Relaxed crystal structures

NdPa2O6 (P-3m1), relaxed in HSE06:
{"group": "P-3m1", "cell": {"a": 3.893, "c": 9.392}, "sites": [["Nd", "1a", 0, 0, 0], ["Pa", "2d", "1/3", "2/3", 0.3321], ["O", "2c", 0, 0, 0.2687], ["O", "2d", "1/3", "2/3", 0.1011], ["O", "2d", "1/3", "2/3", 0.5811]]}

PbTi2O6 (P-31m), relaxed in HSE06:
{"group": "P-31m", "cell": {"a": 5.066, "c": 4.564}, "sites": [["Ti", "2c", "1/3", "2/3", 0], ["Pb", "1b", 0, 0, 0.5], ["O", "6k", 0.3536, 0, 0.2281]]}
